Relaxed structures: Fm-3m SrCl2(110) on Pm-3m BaSnO3(110)

3 cells of SrCl2(110) on 4 of BaSnO3(110), with [1-1-2] along [001]; the film is strained by −3.3% and −3.3% in the plane and +3.4% along its normal. The learned potential PET-MAD placed the film on the substrate, for up to three pairs of terminations. DFT then relaxed up to 6 Å on each side of the interface, with the rest of the substrate held and the rest of the film rigid, and the same atoms of each slab alone.

The interface (28 Ba, 48 Cl, 84 O, 28 Sn and 24 Sr atoms), relaxed in r2SCAN+rVV10:
212
Lattice="8.2465 0 0 0 11.6624 0 0 0 53.76" pbc="T T F"
O 2.063 4.471 6.945
O 6.186 4.471 6.945
O 2.063 10.302 6.945
O 6.186 10.302 6.945
Ba 0.001 5.684 7.953
Ba 4.124 5.684 7.953
Ba 0.001 11.515 7.953
Ba 4.124 11.515 7.953
O 0.001 2.621 8.097
O 4.124 2.621 8.097
O 0.001 8.452 8.097
O 4.124 8.452 8.097
Sn 2.063 2.974 8.194
Sn 6.186 2.974 8.194
Sn 2.063 8.805 8.194
Sn 6.186 8.805 8.194
O 2.062 1.304 9.392
O 6.185 1.304 9.392
O 2.062 7.136 9.392
O 6.185 7.136 9.392
O 2.058 4.23 9.765
O 6.181 4.23 9.765
O 2.058 10.061 9.765
O 6.181 10.061 9.765
O -0.001 0.017 11.024
O 4.123 0.017 11.024
O -0.001 5.848 11.024
Sn 2.061 5.826 11.028
O 4.123 5.848 11.024
Sn 6.184 5.826 11.028
Sn 2.061 11.657 11.028
Sn 6.184 11.657 11.028
Ba 4.121 2.889 11.075
Ba 8.244 2.889 11.075
Ba 4.121 8.72 11.075
Ba 8.244 8.72 11.075
O 2.062 1.458 12.497
O 6.185 1.458 12.497
O 2.062 4.373 12.497
O 6.185 4.373 12.497
O 2.062 7.289 12.497
O 6.185 7.289 12.497
O 2.062 10.205 12.497
O 6.185 10.205 12.497
Ba 0 0 13.955
Ba 4.123 0 13.955
O 0 2.916 13.955
Sn 2.062 2.916 13.955
O 4.123 2.916 13.955
Sn 6.185 2.916 13.955
Ba 0 5.831 13.955
Ba 4.123 5.831 13.955
O 0 8.747 13.955
Sn 2.062 8.747 13.955
O 4.123 8.747 13.955
Sn 6.185 8.747 13.955
O 2.062 1.458 15.412
O 6.185 1.458 15.412
O 2.062 4.373 15.412
O 6.185 4.373 15.412
O 2.062 7.289 15.412
O 6.185 7.289 15.412
O 2.062 10.205 15.412
O 6.185 10.205 15.412
O 0 0 16.87
Sn 2.062 0 16.87
O 4.123 0 16.87
Sn 6.185 0 16.87
Ba 0 2.916 16.87
Ba 4.123 2.916 16.87
O 0 5.831 16.87
Sn 2.062 5.831 16.87
O 4.123 5.831 16.87
Sn 6.185 5.831 16.87
Ba 0 8.747 16.87
Ba 4.123 8.747 16.87
O 2.062 1.458 18.328
O 6.185 1.458 18.328
O 2.062 4.373 18.328
O 6.185 4.373 18.328
O 2.062 7.289 18.328
O 6.185 7.289 18.328
O 2.062 10.205 18.328
O 6.185 10.205 18.328
Ba 0 0 19.786
Ba 4.123 0 19.786
O 0 2.916 19.786
Sn 2.062 2.916 19.786
O 4.123 2.916 19.786
Sn 6.185 2.916 19.786
Ba 0 5.831 19.786
Ba 4.123 5.831 19.786
O 0 8.747 19.786
Sn 2.062 8.747 19.786
O 4.123 8.747 19.786
Sn 6.185 8.747 19.786
O 2.062 1.458 21.244
O 6.185 1.458 21.244
O 2.062 4.373 21.244
O 6.185 4.373 21.244
O 2.062 7.289 21.244
O 6.185 7.289 21.244
O 2.062 10.205 21.244
O 6.185 10.205 21.244
O 4.117 5.857 22.604
Ba 8.226 8.722 22.647
O 4.115 11.635 22.64
Sn 2.082 0.013 22.698
Sn 6.155 0.005 22.707
O 0.001 0.086 22.714
Ba 4.111 2.893 22.663
Ba 8.242 2.93 22.655
Sn 2.088 5.811 22.714
Sn 6.15 5.833 22.724
Ba 4.133 8.726 22.686
O 8.244 5.832 22.767
O 2.156 4.243 24.028
O 6.035 4.268 24.029
O 6.224 10.101 23.997
O 1.996 10.155 24.04
O 6.028 1.338 24.327
O 2.22 1.373 24.314
O 2.155 7.153 24.314
O 6.091 7.185 24.295
O 8.193 2.731 25.385
O 8.241 8.423 25.541
Sn 2.037 8.785 25.506
Ba 8.24 11.647 25.463
Sn 2.04 2.93 25.631
Sn 6.17 2.989 25.578
Ba 0.048 5.737 25.614
O 4.105 8.732 25.557
Sn 6.194 8.805 25.57
Ba 4.101 11.475 25.934
Ba 4.088 5.749 25.962
O 4.203 2.623 26.133
O 1.993 4.459 26.809
O 6.301 4.515 26.823
O 6.502 10.339 26.794
O 1.804 10.041 26.958
Cl 1.643 1.315 27.679
Cl 5.947 7.574 27.859
Sr 8.232 9.565 28.425
Cl 0.996 6.832 28.768
Cl 6.829 2.21 28.91
Sr 3.916 2.278 28.992
Sr 6.848 5.139 29.017
Cl 4.247 11.053 29.024
Cl 4.017 5.061 29.263
Cl 7.637 10.804 31.166
Cl 2.173 2.973 31.321
Sr 2.356 6.105 31.434
Cl 5.19 7.141 31.511
Cl 2.109 8.993 31.495
Sr 4.813 10.007 31.585
Cl 4.933 1.311 31.702
Sr 7.693 2.033 31.662
Cl 7.815 4.967 31.693
Cl 0.78 1.247 34.076
Sr 3.556 2.198 34.077
Cl 6.334 3.15 34.076
Cl 3.529 5.135 34.076
Sr 6.305 6.086 34.077
Cl 0.837 7.038 34.076
Cl 6.277 9.022 34.076
Sr 0.808 9.973 34.077
Cl 3.586 10.925 34.076
Cl 4.903 1.247 36.621
Sr 7.68 2.198 36.622
Cl 2.211 3.15 36.621
Cl 7.652 5.135 36.621
Sr 2.182 6.086 36.622
Cl 4.96 7.038 36.621
Cl 2.154 9.022 36.621
Sr 4.931 9.973 36.622
Cl 7.709 10.925 36.621
Cl 0.78 1.247 39.167
Sr 3.556 2.198 39.167
Cl 6.334 3.15 39.167
Cl 3.529 5.135 39.167
Sr 6.305 6.086 39.167
Cl 0.837 7.038 39.167
Cl 6.277 9.022 39.167
Sr 0.808 9.973 39.167
Cl 3.586 10.925 39.167
Cl 4.903 1.247 41.712
Sr 7.68 2.198 41.712
Cl 2.211 3.15 41.712
Cl 7.652 5.135 41.712
Sr 2.182 6.086 41.712
Cl 4.96 7.038 41.712
Cl 2.154 9.022 41.712
Sr 4.931 9.973 41.712
Cl 7.709 10.925 41.712
Cl 0.796 1.238 44.209
Cl 6.321 3.16 44.212
Cl 3.545 5.125 44.209
Cl 0.823 7.048 44.212
Cl 6.294 9.012 44.209
Cl 3.572 10.935 44.212
Sr 3.558 2.199 44.36
Sr 6.307 6.086 44.36
Sr 0.809 9.974 44.36
Sr 7.684 2.198 46.558
Sr 2.186 6.085 46.558
Sr 4.935 9.973 46.558
Cl 4.94 1.224 46.875
Cl 2.188 3.169 46.87
Cl 7.689 5.111 46.875
Cl 4.936 7.056 46.87
Cl 2.191 8.999 46.875
Cl 7.685 10.944 46.87

The strained slab of Fm-3m SrCl2(110) alone (48 Cl and 24 Sr atoms), relaxed in r2SCAN+rVV10:
72
Lattice="8.2465 0 0 0 11.6624 0 0 0 32" pbc="T T F"
Cl 0.726 1.216 7.018
Cl 6.223 3.159 7.019
Cl 3.475 5.105 7.017
Cl 0.722 7.049 7.02
Cl 6.226 8.99 7.018
Cl 3.473 10.935 7.019
Sr 3.471 2.19 7.341
Sr 6.22 6.075 7.34
Sr 0.723 9.965 7.341
Sr 7.592 2.189 9.53
Sr 2.094 6.077 9.53
Sr 4.843 9.965 9.529
Cl 4.832 1.227 9.684
Cl 2.108 3.152 9.68
Cl 7.58 5.114 9.684
Cl 4.855 7.039 9.679
Cl 2.084 9 9.684
Cl 7.604 10.928 9.68
Cl 0.689 1.239 12.184
Sr 3.466 2.19 12.185
Cl 6.244 3.142 12.184
Cl 3.438 5.127 12.184
Sr 6.214 6.078 12.185
Cl 0.746 7.03 12.184
Cl 6.187 9.014 12.184
Sr 0.717 9.965 12.185
Cl 3.495 10.917 12.184
Cl 4.812 1.239 14.73
Sr 7.589 2.19 14.73
Cl 2.12 3.142 14.73
Cl 7.561 5.127 14.73
Sr 2.091 6.078 14.73
Cl 4.869 7.03 14.73
Cl 2.063 9.014 14.73
Sr 4.84 9.965 14.73
Cl 7.618 10.917 14.73
Cl 0.689 1.239 17.275
Sr 3.466 2.19 17.275
Cl 6.244 3.142 17.275
Cl 3.438 5.127 17.275
Sr 6.214 6.078 17.275
Cl 0.746 7.03 17.275
Cl 6.187 9.014 17.275
Sr 0.717 9.965 17.275
Cl 3.495 10.917 17.275
Cl 4.812 1.239 19.82
Sr 7.589 2.19 19.821
Cl 2.12 3.142 19.82
Cl 7.561 5.127 19.82
Sr 2.091 6.078 19.821
Cl 4.869 7.03 19.82
Cl 2.063 9.014 19.82
Sr 4.84 9.965 19.821
Cl 7.618 10.917 19.82
Cl 0.705 1.23 22.317
Cl 6.23 3.152 22.321
Cl 3.454 5.117 22.317
Cl 0.732 7.04 22.321
Cl 6.203 9.005 22.317
Cl 3.481 10.927 22.321
Sr 3.467 2.191 22.468
Sr 6.216 6.078 22.468
Sr 0.718 9.966 22.468
Sr 7.593 2.19 24.666
Sr 2.095 6.078 24.666
Sr 4.844 9.965 24.666
Cl 4.85 1.216 24.983
Cl 2.097 3.161 24.978
Cl 7.598 5.103 24.983
Cl 4.846 7.049 24.978
Cl 2.101 8.991 24.983
Cl 7.594 10.936 24.978
